Relaxed point defects in ZnTiN2 (Pna21)

Each is one defect in a periodic cell, named by the atoms that it adds and removes. Nearby atoms may have rearranged, and its site needn't be the most stable one. Unless it was free, the lattice is the bulk crystal's, which may come from another functional.

C in place of one N atom (CN31Ti16Zn16, charge +1, atomic moments summing to 1.4 μB), loosely relaxed in r2SCAN:
64
Lattice="-5.6535 -6.5248 5.1884 5.6535 -6.5248 5.1884 -5.6535 6.5248 5.1884" pbc="T T T"
N 0.501 -2.422 2.036
Ti -0.544 -0.958 2.671
N -3.23 -2.51 4.501
N -3.34 -5.643 4.629
N 2.33 -5.643 4.631
N -0.505 -4.143 4.623
N -0.426 -0.802 4.561
N -3.332 0.877 4.629
Ti -5.164 -5.678 5.179
Ti 0.475 -5.705 5.176
Ti -2.349 -4.068 5.172
Ti 3.306 -4.086 5.169
Zn 0.508 -2.488 5.204
Zn -5.162 -2.431 5.17
Zn -2.367 -0.81 5.208
Ti -5.185 0.826 5.17
Ti -2.361 2.439 5.169
Zn -5.172 4.086 5.18
N 0.403 -5.774 7.1
N -2.398 -3.983 7.098
N 3.236 -4.012 7.098
N -5.244 0.75 7.093
N -2.414 2.523 7.091
N 0.484 -8.915 7.207
N -2.332 -7.389 7.206
N 3.299 -7.41 7.22
N -5.14 -2.357 7.21
N 0.509 -2.382 7.235
N -2.321 -0.856 7.241
C -5.248 -5.772 7.273
Ti -3.3 -8.966 7.767
Ti 2.327 -8.977 7.762
Ti -0.476 -7.34 7.761
Zn -3.221 -5.682 7.774
Zn 2.336 -5.715 7.777
Zn -0.466 -4.068 7.783
Zn -6.156 -3.993 7.757
Ti -3.291 -2.421 7.774
Ti -6.129 -0.803 7.767
Ti -0.465 -0.807 7.769
Zn -3.316 0.828 7.778
Zn -6.154 2.418 7.771
N -3.224 -9.047 9.688
N -0.409 -7.266 9.684
N -8.885 -2.517 9.697
N -3.22 -2.504 9.698
N -6.058 -0.744 9.691
N -0.384 -0.721 9.703
N -0.483 -10.667 9.809
N -3.33 -5.664 9.802
N -6.144 -4.142 9.795
N -0.508 -4.127 9.82
Ti -5.188 -5.73 10.332
Zn -2.335 -7.35 10.371
Ti -2.354 -4.073 10.358
Zn -5.157 -2.436 10.361
Zn -7.994 -0.814 10.354
Zn -2.321 -0.797 10.369
N -5.245 -5.774 12.255
N -2.431 -4.014 12.282
N -2.331 -7.394 12.407
Zn -3.322 -5.709 12.945
Zn -6.135 -4.082 12.936
Ti -3.298 -8.962 12.961

C in place of one N atom (CN31Ti16Zn16, charge +3), loosely relaxed in r2SCAN:
64
Lattice="-5.6535 -6.5248 5.1884 5.6535 -6.5248 5.1884 -5.6535 6.5248 5.1884" pbc="T T T"
Ti -0.621 -1.114 1.74
N -0.008 0.007 3.274
N -3.362 -5.66 4.649
N 2.284 -5.605 4.622
N -0.517 -4.152 4.639
N -3.234 -2.512 4.556
N -3.296 0.867 4.641
Zn -5.044 3.914 5.084
Ti 0.445 -5.734 5.207
Ti -2.359 -4.086 5.183
Ti 3.316 -4.099 5.194
Zn -5.2 -2.463 5.179
Ti -5.192 0.807 5.165
Ti -2.33 2.438 5.223
Ti -5.133 -5.631 5.309
Zn 0.627 -2.756 5.351
Zn -2.682 -0.833 5.354
N 0.387 -5.795 7.127
N -2.405 -3.991 7.097
N 3.258 -4.043 7.121
N -5.241 0.723 7.081
N -2.417 2.533 7.131
N 3.161 -7.472 7.153
N -2.375 -7.398 7.245
N -5.126 -2.351 7.214
N -5.13 3.935 7.163
N 0.451 -8.957 7.267
N 0.47 -2.344 7.271
N -2.271 -0.853 7.288
C -5.312 -5.843 7.432
Ti -3.334 -8.981 7.808
Ti 2.287 -9.017 7.811
Ti -0.497 -7.37 7.784
Zn 2.337 -5.745 7.795
Zn -0.484 -4.091 7.784
Ti -3.291 -2.444 7.789
Ti -6.126 -0.806 7.786
Zn -3.337 0.858 7.783
Zn -6.176 2.364 7.804
Zn -3.056 -5.665 7.876
Zn -6.194 -3.858 7.877
Ti -0.47 -0.806 7.923
N -0.416 -7.288 9.703
N -8.82 -2.526 9.68
N -3.259 -2.546 9.689
N -6.07 -0.757 9.714
N -0.488 -10.709 9.825
N -3.25 -9.038 9.753
N -0.519 -4.169 9.8
N -3.292 -5.631 9.87
N -6.116 -4.093 9.88
N -0.411 -0.772 10.002
Ti -5.125 -5.625 10.311
Zn -2.536 -0.795 10.276
Zn -2.322 -7.354 10.42
Ti -2.335 -4.062 10.416
Zn -5.154 -2.404 10.439
Zn -8 -0.814 10.393
N -5.298 -5.866 12.226
N -2.455 -4.039 12.33
N -2.329 -7.406 12.442
Ti -3.28 -8.97 12.962
Zn -3.355 -5.743 12.97
Zn -6.152 -4.129 12.961

C in place of one N atom (CN31Ti16Zn16, atomic moments summing to 0.7 μB), loosely relaxed in r2SCAN:
64
Lattice="-5.6535 -6.5248 5.1884 5.6535 -6.5248 5.1884 -5.6535 6.5248 5.1884" pbc="T T T"
N 0.503 -2.378 2.035
Ti -0.474 -0.819 2.589
N -3.242 -2.498 4.517
N -0.399 -0.742 4.512
N 2.316 -5.65 4.627
N -3.331 -5.64 4.636
N -0.501 -4.125 4.639
N -3.328 0.881 4.636
Zn -5.187 -2.461 5.141
Ti -5.179 -5.704 5.185
Ti 0.473 -5.688 5.197
Ti -2.353 -4.073 5.182
Ti 3.289 -4.082 5.171
Zn 0.489 -2.439 5.193
Zn -2.334 -0.798 5.189
Ti -5.179 0.827 5.177
Ti -2.355 2.451 5.179
Zn -5.161 4.081 5.184
N -5.247 -5.79 7.106
N 0.406 -5.773 7.119
N -2.389 -4.012 7.096
N 3.21 -4.016 7.089
N -5.254 0.798 7.092
N -2.426 2.527 7.103
N 0.501 -8.899 7.205
N -2.329 -7.387 7.233
N 3.326 -7.393 7.23
N 0.507 -2.377 7.23
N -2.291 -0.84 7.222
C -5.156 -2.375 7.26
Zn -6.145 -4.072 7.748
Ti -3.302 -8.957 7.774
Ti 2.348 -8.953 7.77
Ti -0.478 -7.338 7.768
Zn -3.313 -5.691 7.777
Zn 2.342 -5.708 7.786
Zn -0.471 -4.064 7.786
Ti -3.221 -2.425 7.796
Ti -0.453 -0.798 7.772
Ti -6.167 -0.733 7.792
Zn -3.32 0.819 7.775
Zn -6.142 2.479 7.791
N -3.234 -9.034 9.697
N -0.413 -7.276 9.703
N -8.881 -2.509 9.696
N -3.21 -2.505 9.72
N -6.076 -0.719 9.72
N -0.397 -0.741 9.699
N -0.513 -10.673 9.807
N -3.326 -5.634 9.817
N -6.162 -4.134 9.804
N -0.497 -4.13 9.823
Zn -5.166 -2.434 10.303
Zn -2.352 -7.33 10.378
Ti -5.177 -5.694 10.358
Ti -2.343 -4.08 10.383
Zn -8.009 -0.805 10.385
Zn -2.328 -0.792 10.381
N -5.246 -5.753 12.281
N -2.422 -3.995 12.306
N -2.36 -7.375 12.409
Ti -3.295 -8.959 12.956
Zn -3.327 -5.692 12.973
Zn -6.147 -4.064 12.954

C in place of one N atom (CN31Ti16Zn16, charge +2, atomic moments summing to 0.7 μB), loosely relaxed in r2SCAN:
64
Lattice="-5.6535 -6.5248 5.1884 5.6535 -6.5248 5.1884 -5.6535 6.5248 5.1884" pbc="T T T"
Ti -0.612 -1.102 1.807
N -0.012 -0.047 3.355
N 2.292 -5.609 4.62
N -0.507 -4.146 4.636
N -3.23 -2.504 4.555
N -3.3 0.874 4.638
N -3.356 -5.65 4.664
Zn -5.056 3.933 5.098
Ti 0.454 -5.731 5.201
Ti -2.355 -4.084 5.184
Ti 3.319 -4.091 5.196
Zn -5.201 -2.463 5.18
Ti -5.189 0.81 5.168
Ti -2.322 2.447 5.212
Zn 0.633 -2.739 5.349
Zn -2.66 -0.822 5.34
Ti -5.136 -5.636 5.393
N 0.391 -5.791 7.12
N -2.401 -3.99 7.095
N 3.219 -4.02 7.119
N -5.24 0.714 7.085
N -2.405 2.529 7.126
N 3.148 -7.476 7.155
N -2.347 -7.416 7.244
N -5.13 -2.359 7.216
N -5.125 3.921 7.159
N 0.45 -8.962 7.263
N 0.46 -2.338 7.274
N -2.268 -0.852 7.282
C -5.295 -5.861 7.46
Ti -3.329 -8.982 7.801
Ti 2.286 -9.022 7.808
Ti -0.491 -7.368 7.784
Zn -3.161 -5.684 7.808
Zn 2.342 -5.741 7.792
Zn -0.492 -4.096 7.784
Zn -6.176 -3.942 7.815
Ti -3.292 -2.447 7.783
Ti -6.129 -0.819 7.784
Zn -3.332 0.858 7.781
Zn -6.178 2.359 7.799
Ti -0.468 -0.792 7.929
N -3.244 -9.03 9.745
N -0.412 -7.283 9.706
N -8.828 -2.514 9.686
N -3.257 -2.54 9.682
N -6.065 -0.754 9.711
N -0.489 -10.7 9.842
N -3.278 -5.614 9.845
N -0.511 -4.165 9.8
N -6.123 -4.078 9.857
N -0.409 -0.757 10.027
Ti -5.129 -5.634 10.258
Zn -2.518 -0.797 10.29
Zn -2.332 -7.33 10.405
Ti -2.335 -4.062 10.405
Zn -5.159 -2.414 10.43
Zn -7.996 -0.801 10.397
N -5.302 -5.875 12.204
N -2.458 -4.044 12.325
N -2.333 -7.394 12.436
Ti -3.288 -8.956 12.968
Zn -3.375 -5.739 12.985
Zn -6.14 -4.144 12.974

C in place of one N atom (CN79Ti40Zn40, charge -1), relaxed in r2SCAN:
160
Lattice="0 13.0496 0 5.6535 6.5248 -10.3769 -11.307 6.5248 -5.1884" pbc="T T T"
N -5.249 20.323 -13.651
N -2.414 22.077 -13.652
C -5.266 13.785 -13.598
N -2.409 15.566 -13.636
N -2.289 12.16 -13.527
N -5.154 17.204 -13.523
N -2.32 18.698 -13.529
N -5.125 23.672 -13.532
Ti -3.292 10.606 -12.986
Ti -6.145 12.182 -12.958
Ti -0.457 12.229 -12.984
Zn -3.351 13.837 -12.986
Zn -6.146 15.476 -12.985
Zn -0.483 15.506 -12.979
Ti -3.303 17.13 -12.982
Ti -6.13 18.756 -12.978
Ti -0.472 18.755 -12.987
Zn -3.317 20.383 -12.977
Zn -6.141 22.022 -12.975
Zn -0.483 22.027 -12.983
N -3.226 10.536 -11.051
N 2.422 10.541 -11.066
N -0.395 12.299 -11.055
N -3.238 17.067 -11.055
N 2.425 17.065 -11.064
N -0.404 18.824 -11.06
N -6.07 12.273 -11.01
N -6.063 18.829 -11.048
N -0.501 8.912 -10.94
N -3.301 13.93 -10.917
N 2.326 13.927 -10.943
N -0.492 15.437 -10.937
N -6.185 15.466 -10.913
N 2.322 20.449 -10.939
N -3.333 20.451 -10.935
N -6.164 21.955 -10.93
Ti -5.185 13.876 -10.459
Ti -2.352 8.965 -10.391
Ti 3.297 8.969 -10.38
Zn -5.161 10.587 -10.376
Zn 0.492 10.597 -10.388
Zn -8.001 12.234 -10.382
Zn -2.331 12.24 -10.389
Zn 3.315 12.24 -10.387
Ti 0.479 13.872 -10.391
Ti -8.022 15.499 -10.384
Ti -2.348 15.495 -10.392
Ti 3.301 15.492 -10.393
Zn -5.172 17.127 -10.378
Zn 0.493 17.125 -10.39
Zn -7.997 18.767 -10.38
Zn -2.339 18.765 -10.389
Zn 3.333 18.767 -10.372
Ti -5.184 20.396 -10.384
Ti 0.476 20.396 -10.392
Ti -8.014 22.015 -10.386
N 0.398 7.279 -8.466
N -8.079 9.037 -8.461
N -2.421 9.034 -8.464
N 3.198 9.053 -8.455
N -5.253 13.804 -8.505
N 0.403 13.805 -8.463
N -8.082 15.561 -8.453
N -2.424 15.563 -8.461
N 3.233 15.556 -8.469
N -5.253 20.329 -8.457
N 3.288 5.632 -8.34
N -5.147 10.657 -8.335
N 0.495 10.671 -8.346
N -7.985 12.172 -8.336
N -2.325 12.172 -8.343
N 3.328 12.179 -8.346
N -5.151 17.191 -8.335
N 0.49 17.19 -8.349
N -7.978 18.701 -8.338
N -2.326 18.702 -8.345
Zn -3.318 7.337 -7.791
Zn 2.343 7.329 -7.792
Zn -6.149 8.979 -7.781
Zn -0.486 8.982 -7.797
Ti -8.957 10.608 -7.787
Ti -3.299 10.607 -7.799
Ti 2.345 10.62 -7.789
Ti -6.124 12.239 -7.826
Ti -0.477 12.233 -7.798
Zn -8.973 13.858 -7.787
Zn -3.33 13.859 -7.814
Zn 2.339 13.861 -7.792
Zn -6.14 15.493 -7.805
Zn -0.493 15.505 -7.796
Ti -8.954 17.134 -7.79
Ti -3.3 17.134 -7.801
Ti 2.342 17.125 -7.795
Ti -6.129 18.755 -7.791
Ti -0.477 18.756 -7.8
Zn -8.975 20.387 -7.775
N 2.413 4.008 -5.864
N -0.406 5.772 -5.873
N -8.89 10.539 -5.861
N -3.232 10.539 -5.872
N 2.411 10.55 -5.861
N -6.06 12.303 -5.891
N -0.409 12.299 -5.872
N -8.879 17.064 -5.866
N -3.231 17.065 -5.874
N -6.054 18.821 -5.867
N -3.329 7.403 -5.751
N -0.506 8.912 -5.753
N -3.336 13.926 -5.765
N -6.158 15.433 -5.756
N -0.509 15.436 -5.753
N -8.968 7.406 -5.744
N 2.315 7.4 -5.746
N -6.157 8.911 -5.744
N -8.988 13.926 -5.746
N 2.318 13.927 -5.749
Zn 0.482 4.07 -5.196
Zn -2.339 5.715 -5.203
Ti -10.84 7.343 -5.18
Ti -5.18 7.348 -5.203
Ti 0.469 7.345 -5.205
Ti -8.01 8.963 -5.185
Ti -2.354 8.968 -5.206
Zn -10.829 10.585 -5.187
Zn -5.171 10.601 -5.206
Zn 0.481 10.599 -5.195
Zn -7.994 12.241 -5.197
Zn -2.343 12.243 -5.205
Ti -10.837 13.868 -5.198
Ti -5.183 13.868 -5.213
Ti 0.468 13.871 -5.202
Ti -8.007 15.49 -5.202
Ti -2.358 15.488 -5.212
Zn -10.82 17.127 -5.186
Zn -5.167 17.115 -5.202
Zn -7.996 18.774 -5.186
N -5.241 7.282 -3.279
N 0.401 7.277 -3.278
N -2.419 9.038 -3.281
N -5.249 13.799 -3.284
N 0.404 13.805 -3.281
N -2.424 15.555 -3.287
N -5.14 4.133 -3.16
N 0.501 4.138 -3.154
N -2.32 5.648 -3.16
N -5.147 10.669 -3.162
N 0.506 10.662 -3.156
N -2.327 12.173 -3.163
Zn -0.493 2.45 -2.595
Ti -3.294 4.08 -2.612
Ti -0.472 5.704 -2.608
Zn -3.309 7.336 -2.609
Zn -0.486 8.981 -2.603
Ti -3.298 10.611 -2.612
Ti -0.475 12.228 -2.608
Zn -3.315 13.857 -2.604
N -0.404 5.772 -0.683
N -0.409 12.28 -0.697
N -0.524 2.398 -0.565
N -0.504 8.906 -0.563
